Relaxed crystal structures

RaTiO3 (P4mm), relaxed in r2SCAN:
{"group": "P4mm", "cell": {"a": 3.99, "c": 4.365}, "sites": [["Ra", "1a", 0, 0, 0], ["Ti", "1b", 0.5, 0.5, 0.523], ["O", "1b", 0.5, 0.5, 0.931], ["O", "2c", 0.5, 0, 0.4696]]}
